Relaxed structures from a DFT study of SiH3SiH2 adsorbed on Si-terminated TiSi(210) (axes b < c < a)

They can include metastable forms and reference structures, such as a clean host or a free molecule. Learned potentials proposed many of the starting structures, and made any amorphous part.

A slab (H5Si34Ti32), relaxed in rev-vdW-DF2 with the first 36 atoms held:
71
Lattice="10.9641 0 0 -4.5495 8.8918 0 0 0 25" pbc="T T F"
Si -0.157 1.901 6
Si 4.657 3.206 6
Si -2.432 6.347 6
Si 2.382 7.652 6
Ti 2.087 3.151 6.142
Ti 6.984 4.295 6.142
Ti -0.188 7.597 6.142
Ti 4.709 8.741 6.142
Ti 1.447 0.019 6.636
Ti 6.344 1.162 6.636
Ti -0.828 4.465 6.636
Ti 4.069 5.608 6.636
Si 3.774 1.107 6.778
Si 8.588 2.413 6.778
Si 1.499 5.553 6.778
Si 6.313 6.859 6.778
Si 8.401 0.67 8.426
Si 2.251 1.975 8.426
Si 6.126 5.116 8.426
Si -0.024 6.421 8.426
Ti -0.319 1.92 8.568
Ti 4.578 3.064 8.568
Ti -2.594 6.366 8.568
Ti 2.303 7.51 8.568
Ti 7.73 3.234 9.062
Ti 1.663 4.377 9.062
Ti 5.455 7.68 9.062
Ti -0.612 8.823 9.062
Si 6.182 1.181 9.204
Si -0.907 4.322 9.204
Si 3.907 5.627 9.204
Si -3.182 8.768 9.204
Si -0.155 0.744 10.852
Si 3.72 3.885 10.852
Si -2.43 5.19 10.852
Si 1.445 8.331 10.852
Ti 8.231 0.692 11.044
Ti 2.172 1.826 11.037
Ti 5.962 5.147 11.036
Ti -0.113 6.266 11.042
Ti 5.319 1.991 11.5
Ti -0.742 3.145 11.507
Ti 3.05 6.445 11.506
Ti -3.022 7.592 11.493
Si 7.624 3.133 11.622
Si 1.518 4.356 11.636
Si 5.345 7.578 11.633
Si -0.756 8.796 11.616
Ti -0.194 0.608 13.34
Ti 3.604 3.907 13.355
Ti -2.521 5.085 13.442
Ti 1.324 8.367 13.354
Si 1.357 2.711 13.498
Si 6.162 3.893 13.453
Si -0.959 7.191 13.48
Si 3.918 8.353 13.527
Ti 2.965 0.829 13.772
Ti 7.832 1.874 13.765
Ti 0.673 5.274 13.844
Ti 5.648 6.341 13.825
Si -0.912 3.031 14.121
Si -3.18 7.717 14.133
Si 5.247 1.842 14.199
Si 2.98 6.276 14.18
Si -1.192 4.79 15.619
H 0.228 5.53 15.713
H 5.709 6.04 15.689
Si 7.236 5.504 15.816
H 6.917 4.258 16.605
H -3.247 6.493 16.846
H -1.272 4.332 17.043

A slab (H5Si34Ti32), relaxed in rev-vdW-DF2 with the first 36 atoms held:
71
Lattice="10.9641 0 0 -4.5495 8.8918 0 0 0 25" pbc="T T F"
Si -0.157 1.901 6
Si 4.657 3.206 6
Si -2.432 6.347 6
Si 2.382 7.652 6
Ti 2.087 3.151 6.142
Ti 6.984 4.295 6.142
Ti -0.188 7.597 6.142
Ti 4.709 8.741 6.142
Ti 1.447 0.019 6.636
Ti 6.344 1.162 6.636
Ti -0.828 4.465 6.636
Ti 4.069 5.608 6.636
Si 3.774 1.107 6.778
Si 8.588 2.413 6.778
Si 1.499 5.553 6.778
Si 6.313 6.859 6.778
Si 8.401 0.67 8.426
Si 2.251 1.975 8.426
Si 6.126 5.116 8.426
Si -0.024 6.421 8.426
Ti -0.319 1.92 8.568
Ti 4.578 3.064 8.568
Ti -2.594 6.366 8.568
Ti 2.303 7.51 8.568
Ti 7.73 3.234 9.062
Ti 1.663 4.377 9.062
Ti 5.455 7.68 9.062
Ti -0.612 8.823 9.062
Si 6.182 1.181 9.204
Si -0.907 4.322 9.204
Si 3.907 5.627 9.204
Si -3.182 8.768 9.204
Si -0.155 0.744 10.852
Si 3.72 3.885 10.852
Si -2.43 5.19 10.852
Si 1.445 8.331 10.852
Ti 8.229 0.716 11.028
Ti 2.168 1.817 11.044
Ti 5.955 5.144 11.017
Ti -0.097 6.264 11.03
Ti 5.316 2.002 11.509
Ti -0.763 3.134 11.507
Ti 3.045 6.438 11.5
Ti -3.015 7.575 11.503
Si 7.598 3.15 11.631
Si 1.514 4.332 11.624
Si 5.342 7.591 11.627
Si -0.754 8.794 11.618
Ti -2.534 5.133 13.334
Ti 3.582 3.922 13.354
Ti 1.315 8.376 13.352
Si 3.851 8.371 13.438
Ti -0.259 0.57 13.512
Si 1.318 2.715 13.529
Si 6.161 3.932 13.519
Si -0.918 7.165 13.496
Ti 2.962 0.823 13.775
Ti 7.858 1.918 13.804
Ti 0.724 5.299 13.772
Ti 5.622 6.384 13.785
Si -0.917 3.345 14.135
Si -3.124 7.613 14.133
Si 5.242 1.847 14.198
Si 2.976 6.3 14.175
H 8.114 1.633 15.731
Si 9.695 1.582 15.664
H 5.565 6.431 15.662
Si 5.744 8.029 15.856
H 4.443 8.209 16.629
H 6.798 8.039 16.92
H -0.935 2.033 17.052

A slab (H5Si34Ti32), relaxed in rev-vdW-DF2 with the first 36 atoms held:
71
Lattice="10.9641 0 0 -4.5495 8.8918 0 0 0 25" pbc="T T F"
Si -0.157 1.901 6
Si 4.657 3.206 6
Si -2.432 6.347 6
Si 2.382 7.652 6
Ti 2.087 3.151 6.142
Ti 6.984 4.295 6.142
Ti -0.188 7.597 6.142
Ti 4.709 8.741 6.142
Ti 1.447 0.019 6.636
Ti 6.344 1.162 6.636
Ti -0.828 4.465 6.636
Ti 4.069 5.608 6.636
Si 3.774 1.107 6.778
Si 8.588 2.413 6.778
Si 1.499 5.553 6.778
Si 6.313 6.859 6.778
Si 8.401 0.67 8.426
Si 2.251 1.975 8.426
Si 6.126 5.116 8.426
Si -0.024 6.421 8.426
Ti -0.319 1.92 8.568
Ti 4.578 3.064 8.568
Ti -2.594 6.366 8.568
Ti 2.303 7.51 8.568
Ti 7.73 3.234 9.062
Ti 1.663 4.377 9.062
Ti 5.455 7.68 9.062
Ti -0.612 8.823 9.062
Si 6.182 1.181 9.204
Si -0.907 4.322 9.204
Si 3.907 5.627 9.204
Si -3.182 8.768 9.204
Si -0.155 0.744 10.852
Si 3.72 3.885 10.852
Si -2.43 5.19 10.852
Si 1.445 8.331 10.852
Ti 8.231 0.685 11.023
Ti 2.167 1.829 11.027
Ti 5.956 5.149 11.033
Ti -0.115 6.263 11.055
Ti 5.324 2.003 11.5
Ti -0.735 3.131 11.483
Ti 3.046 6.449 11.513
Ti -3.016 7.589 11.513
Si 7.631 3.124 11.637
Si 1.516 4.354 11.643
Si 5.343 7.585 11.631
Si -0.754 8.82 11.592
Ti -0.196 0.617 13.348
Ti 3.596 3.923 13.357
Si -0.964 7.194 13.41
Ti 1.308 8.372 13.353
Si 1.366 2.706 13.5
Si 6.132 3.928 13.459
Ti -2.503 5.008 13.451
Si 3.897 8.379 13.532
Ti 2.954 0.799 13.771
Ti 5.566 6.355 13.776
Ti 7.869 1.956 13.853
Ti 0.635 5.254 13.863
Si -0.854 3.07 14.089
Si 5.216 1.853 14.174
Si 2.957 6.29 14.194
Si -3.208 7.627 14.18
Si -1.318 5.866 15.483
H 7.579 2.295 15.696
H 0.19 5.357 15.737
Si 8.045 3.838 15.81
H 6.838 4.332 16.564
H -1.5 6.659 16.738
H -1.852 3.665 16.876
